Relaxed surfaces of Mn2AgInSe4 (I-4)

Miller indices refer to the conventional cell with roughly a = 6.0 Å, c = 11.8 Å. A slab's termination, or an adsorbate's site, needn't be the most stable one. Unless it was free, the lattice is the bulk crystal's, which may come from another functional.

A (102) slab (5 Ag, 5 In, 10 Mn and 20 Se atoms), relaxed in r2SCAN+rVV10 with the first 8 atoms held:
40
Lattice="5.9166 0 0 0 16.7552 0 0 0 22.8995" pbc="T T F"
In 0 0.02 11.444
Ag 0 4.209 11.444
Se 1.498 6.37 11.389
Mn 0 8.398 11.444
Se 1.393 10.5 11.425
Mn 0 12.587 11.444
Se 1.565 2.096 11.451
Se 1.46 14.626 11.511
Se 1.442 14.684 6.74
Se 1.594 6.192 7.119
Se 1.674 10.65 7.141
Se 1.58 2.016 7.255
Mn 0.476 12.721 7.825
Mn 0.472 16.602 7.814
Ag 0.586 8.443 7.875
In 0.417 4.159 8.01
Ag 2.533 14.655 9.077
Mn 2.881 6.395 9.254
In 3.006 10.538 9.308
Se 4.411 16.68 9.32
Mn 2.983 1.98 9.352
Se 4.208 4.2 9.407
Se 4.422 8.353 9.425
Se 4.446 12.712 9.416
In 3.033 6.303 13.515
Se 4.415 8.506 13.469
Se 4.378 12.541 13.453
Se 4.395 0.042 13.553
Se 4.364 4.096 13.562
Mn 2.995 14.71 13.572
Mn 2.837 2.039 13.68
Ag 2.575 10.499 13.793
Ag 0.67 0.016 15.009
Mn 0.489 4.162 14.973
Mn 0.453 8.477 14.973
In 0.464 12.552 15.056
Se 1.537 6.351 15.626
Se 1.657 2.239 15.809
Se 1.779 14.572 15.761
Se 1.384 10.436 16.119

A (110) slab (3 Ag, 3 In, 6 Mn and 12 Se atoms), relaxed in r2SCAN+rVV10 with the first 8 atoms held:
24
Lattice="7.2582 0 0 -2.4351 6.8375 0 0 0 24.981" pbc="T T F"
Ag 3.629 0 11.431
Mn -1.218 3.419 11.431
Se 1.164 4.208 11.384
Se 6.096 0.91 11.479
Se 4.85 4.317 13.449
Mn 0 0 13.523
In 2.412 3.419 13.523
Se 2.383 0.821 13.597
Se 1.435 4.232 7.056
Se 6.049 0.816 7.162
Mn 1.529 6.51 7.813
Ag -0.737 3.271 7.956
In 7.24 0.025 9.245
Mn 2.321 3.462 9.192
Se 2.413 0.929 9.305
Se 4.713 4.268 9.518
Se 6.033 0.961 15.547
Mn 3.692 0.02 15.608
Se 1.223 4.327 15.685
Ag 5.812 3.688 15.809
In -2.03 6.495 17.035
Mn 2.922 3.168 17.072
Se 2.601 0.795 17.773
Se 4.838 4.262 18.189

A (101) slab (3 Ag, 3 In, 6 Mn and 12 Se atoms), relaxed in r2SCAN+rVV10 with the first 10 atoms held:
24
Lattice="5.9166 0 0 -2.9583 6.6279 0 0 0 29.6089" pbc="T T F"
Ag 2.958 2.654 11.82
Se 4.524 0.651 12.495
In 0 5.308 13.143
Se 1.46 3.29 13.886
Mn 0 1.333 14.467
Se -1.565 5.975 15.108
Mn 2.958 3.987 15.791
Se 4.456 2.046 16.379
Ag 2.958 0.013 17.114
Se 1.565 4.638 17.789
Se 4.246 3.633 7.323
Se 1.582 6.004 8.446
In 3.396 1.649 8.516
Mn 0.016 4.123 9.034
Se 1.243 2.032 9.907
Mn 2.955 6.535 10.459
Se -1.414 4.662 11.11
In 0.032 2.659 18.366
Se 1.363 0.551 19.184
Mn 2.837 5.233 19.881
Se 4.232 3.149 20.325
Mn 3.457 0.759 20.479
Ag 0.109 4.473 21.383
Se 1.853 6.07 22.007
